Relaxed structures: PrNi2In

In PrNi2In, a fraction x of the Pr atoms was replaced by La. Every composition used one cell of 16 atoms with 4 of these sites, and the atoms and the lattice relaxed.

LaNi2In (Pmma), relaxed in PBEsol (VASP):
{"group": "Pmma", "cell": {"a": 5.201, "b": 4.059, "c": 7.087}, "sites": [["In", "2e", 0.25, 0, 0.6585], ["La", "2f", 0.25, 0.5, 0.2708], ["Ni", "2a", 0, 0, 0], ["Ni", "2f", 0.25, 0.5, 0.8927]]}
